Relaxed crystal structures

Sc2TeSe (R3m), relaxed in r2SCAN:
{"group": "R3m", "cell": {"a": 3.899, "c": 20.664}, "sites": [["Sc", "3a", 0, 0, 0], ["Sc", "3a", 0, 0, 0.1879], ["Te", "3a", 0, 0, 0.4258], ["Se", "3a", 0, 0, 0.5966]]}

Ta2PbSe (P4/nmm), relaxed in r2SCAN:
{"group": "P4/nmm", "origin": 2, "cell": {"a": 3.374, "c": 16.035}, "sites": [["Ta", "2c", 0.25, 0.25, 0.0477], ["Ta", "2c", 0.25, 0.25, 0.8511], ["Se", "2c", 0.25, 0.25, 0.2263], ["Pb", "2c", 0.25, 0.25, 0.5741]]}

NaTa2Se (P4/nmm), no spin, relaxed in r2SCAN:
{"group": "P4/nmm", "origin": 2, "cell": {"a": 3.381, "c": 14.722}, "sites": [["Ta", "2c", 0.25, 0.25, 0.0521], ["Ta", "2c", 0.25, 0.25, 0.8405], ["Se", "2c", 0.25, 0.25, 0.2506], ["Na", "2c", 0.25, 0.25, 0.6038]]}

Zr2TaSe (P4/nmm), relaxed in r2SCAN:
{"group": "P4/nmm", "origin": 2, "cell": {"a": 3.581, "c": 13.35}, "sites": [["Ta", "2c", 0.25, 0.25, 0.0488], ["Zr", "2c", 0.25, 0.25, 0.8226], ["Zr", "2c", 0.25, 0.25, 0.3221], ["Se", "2c", 0.25, 0.25, 0.6043]]}

Lu2HSe (P4/nmm), relaxed in r2SCAN:
{"group": "P4/nmm", "origin": 2, "cell": {"a": 3.917, "c": 9.919}, "sites": [["H", "2a", 0.75, 0.25, 0], ["Lu", "2c", 0.25, 0.25, 0.0898], ["Lu", "2c", 0.25, 0.25, 0.6525], ["Se", "2c", 0.25, 0.25, 0.3715]]}

ScNb2Se (P4/nmm), relaxed in r2SCAN:
{"group": "P4/nmm", "origin": 2, "cell": {"a": 3.567, "c": 12.609}, "sites": [["Nb", "2c", 0.25, 0.25, 0.0659], ["Nb", "2c", 0.25, 0.25, 0.8301], ["Sc", "2c", 0.25, 0.25, 0.3205], ["Se", "2c", 0.25, 0.25, 0.6108]]}

YZr2Se (P4/nmm), relaxed in r2SCAN:
{"group": "P4/nmm", "origin": 2, "cell": {"a": 3.922, "c": 12.608}, "sites": [["Zr", "2c", 0.25, 0.25, 0.064], ["Zr", "2c", 0.25, 0.25, 0.8208], ["Y", "2c", 0.25, 0.25, 0.3517], ["Se", "2c", 0.25, 0.25, 0.5964]]}

YZr2Se (P4/nmm), no spin, relaxed in r2SCAN:
{"group": "P4/nmm", "origin": 2, "cell": {"a": 3.911, "c": 12.626}, "sites": [["Zr", "2c", 0.25, 0.25, 0.0618], ["Zr", "2c", 0.25, 0.25, 0.8216], ["Y", "2c", 0.25, 0.25, 0.3525], ["Se", "2c", 0.25, 0.25, 0.5966]]}

Ca2YSe (P4/nmm), relaxed in r2SCAN:
{"group": "P4/nmm", "origin": 2, "cell": {"a": 4.03, "c": 16.675}, "sites": [["Ca", "2c", 0.25, 0.25, 0.0792], ["Ca", "2c", 0.25, 0.25, 0.7609], ["Y", "2c", 0.25, 0.25, 0.4154], ["Se", "2c", 0.25, 0.25, 0.5857]]}

La2YSe (P4/nmm), relaxed in r2SCAN:
{"group": "P4/nmm", "origin": 2, "cell": {"a": 4.016, "c": 16.352}, "sites": [["La", "2c", 0.25, 0.25, 0.0753], ["La", "2c", 0.25, 0.25, 0.769], ["Y", "2c", 0.25, 0.25, 0.4076], ["Se", "2c", 0.25, 0.25, 0.582]]}

Sr2CaSe (P4/nmm), relaxed in PBEsol:
{"group": "P4/nmm", "origin": 2, "cell": {"a": 4.143, "c": 18.164}, "sites": [["Sr", "2c", 0.25, 0.25, 0.0828], ["Sr", "2c", 0.25, 0.25, 0.7514], ["Ca", "2c", 0.25, 0.25, 0.4208], ["Se", "2c", 0.25, 0.25, 0.5815]]}

Na2LaSe (P4/nmm), relaxed in PBEsol:
{"group": "P4/nmm", "origin": 2, "cell": {"a": 4.202, "c": 15.068}, "sites": [["Na", "2c", 0.25, 0.25, 0.0684], ["Na", "2c", 0.25, 0.25, 0.7976], ["La", "2c", 0.25, 0.25, 0.4079], ["Se", "2c", 0.25, 0.25, 0.6064]]}

Ba2CaSe (P4/nmm), relaxed in r2SCAN:
{"group": "P4/nmm", "origin": 2, "cell": {"a": 4.238, "c": 20.189}, "sites": [["Ba", "2c", 0.25, 0.25, 0.0873], ["Ba", "2c", 0.25, 0.25, 0.7375], ["Ca", "2c", 0.25, 0.25, 0.4289], ["Se", "2c", 0.25, 0.25, 0.5745]]}

NaCa2Se (P4/nmm), relaxed in r2SCAN:
{"group": "P4/nmm", "origin": 2, "cell": {"a": 4.166, "c": 15.447}, "sites": [["Na", "2c", 0.25, 0.25, 0.0656], ["Ca", "2c", 0.25, 0.25, 0.7843], ["Ca", "2c", 0.25, 0.25, 0.4028], ["Se", "2c", 0.25, 0.25, 0.5948]]}

NaCa2Se (P4/nmm), relaxed in r2SCAN:
{"group": "P4/nmm", "origin": 2, "cell": {"a": 4.176, "c": 30.743}, "sites": [["Na", "2c", 0.25, 0.25, 0.0358], ["Na", "2c", 0.25, 0.25, 0.897], ["Ca", "2c", 0.25, 0.25, 0.1789], ["Ca", "2c", 0.25, 0.25, 0.7398], ["Ca", "2c", 0.25, 0.25, 0.3549], ["Ca", "2c", 0.25, 0.25, 0.5479], ["Se", "2c", 0.25, 0.25, 0.6446], ["Se", "2c", 0.25, 0.25, 0.4513]]}

Ca2LaSe (P4/nmm), relaxed in r2SCAN:
{"group": "P4/nmm", "origin": 2, "cell": {"a": 4.309, "c": 15.485}, "sites": [["Ca", "2c", 0.25, 0.25, 0.0742], ["Ca", "2c", 0.25, 0.25, 0.7794], ["La", "2c", 0.25, 0.25, 0.3973], ["Se", "2c", 0.25, 0.25, 0.592]]}

NaSr2Se (P4/nmm), relaxed in r2SCAN:
{"group": "P4/nmm", "origin": 2, "cell": {"a": 4.424, "c": 32.187}, "sites": [["Na", "2c", 0.25, 0.25, 0.0313], ["Na", "2c", 0.25, 0.25, 0.9097], ["Sr", "2c", 0.25, 0.25, 0.1666], ["Sr", "2c", 0.25, 0.25, 0.7432], ["Sr", "2c", 0.25, 0.25, 0.3539], ["Sr", "2c", 0.25, 0.25, 0.5485], ["Se", "2c", 0.25, 0.25, 0.6461], ["Se", "2c", 0.25, 0.25, 0.4509]]}

NaCa2Se (P4/nmm), relaxed in r2SCAN:
{"group": "P4/nmm", "origin": 2, "cell": {"a": 4.183, "c": 45.815}, "sites": [["Na", "2c", 0.25, 0.25, 0.0229], ["Na", "2c", 0.25, 0.25, 0.9303], ["Na", "2c", 0.25, 0.25, 0.1145], ["Ca", "2c", 0.25, 0.25, 0.8345], ["Ca", "2c", 0.25, 0.25, 0.2204], ["Ca", "2c", 0.25, 0.25, 0.7257], ["Ca", "2c", 0.25, 0.25, 0.3378], ["Ca", "2c", 0.25, 0.25, 0.597], ["Ca", "2c", 0.25, 0.25, 0.4675], ["Se", "2c", 0.25, 0.25, 0.6618], ["Se", "2c", 0.25, 0.25, 0.4025], ["Se", "2c", 0.25, 0.25, 0.5324]]}

NaCa2Se (R-3m), relaxed in r2SCAN:
{"group": "R-3m", "cell": {"a": 4.101, "c": 144.604}, "sites": [["Se", "3a", 0, 0, 0], ["Ca", "6c", 0, 0, 0.3454], ["Se", "6c", 0, 0, 0.6907], ["Ca", "6c", 0, 0, 0.0361], ["Se", "6c", 0, 0, 0.3815], ["Ca", "6c", 0, 0, 0.7269], ["Ca", "6c", 0, 0, 0.0827], ["Ca", "6c", 0, 0, 0.438], ["Na", "6c", 0, 0, 0.7926], ["Na", "6c", 0, 0, 0.1465], ["Na", "3b", 0, 0, 0.5]]}
